Relaxed surfaces of SbRh2Si3Ir2 (P21/c)

Miller indices refer to the conventional cell with roughly a = 13.9 Å, b = 5.6 Å, c = 7.2 Å, beta = 119.0°. A slab's termination, or an adsorbate's site, needn't be the most stable one. Unless it was free, the lattice is the bulk crystal's, which may come from another functional.

A (100) slab (8 Ir, 8 Rh, 4 Sb and 12 Si atoms), relaxed in r2SCAN:
32
Lattice="5.5876 0 0 0 7.174 0 0 0 25.3792" pbc="T T F"
Sb 4.588 2.441 7.31
Sb 3.794 6.028 7.31
Rh 0.057 0.342 8.566
Rh 2.737 3.929 8.566
Rh 2.848 0.931 8.807
Rh 5.534 4.518 8.807
Si 1.031 2.426 9.267
Si 1.763 6.013 9.267
Si 4.545 1.062 10.451
Si 3.836 4.649 10.451
Ir 2.77 2.577 11.244
Ir 0.024 6.164 11.244
Ir 5.568 3.085 11.412
Ir 2.814 6.672 11.412
Si 1.044 1.032 12.127
Si 1.75 4.619 12.127
Si 3.838 3.343 13.252
Si 4.543 6.93 13.252
Ir 2.774 1.291 13.967
Ir 0.02 4.878 13.967
Ir 5.564 1.799 14.135
Ir 2.818 5.386 14.135
Si 1.751 3.314 14.928
Si 1.042 6.901 14.928
Si 3.824 1.949 16.112
Si 4.557 5.536 16.112
Rh 0.054 3.445 16.572
Rh 2.74 7.032 16.572
Rh 5.531 0.446 16.813
Rh 2.851 4.033 16.813
Sb 1.794 1.934 18.069
Sb 1 5.521 18.069
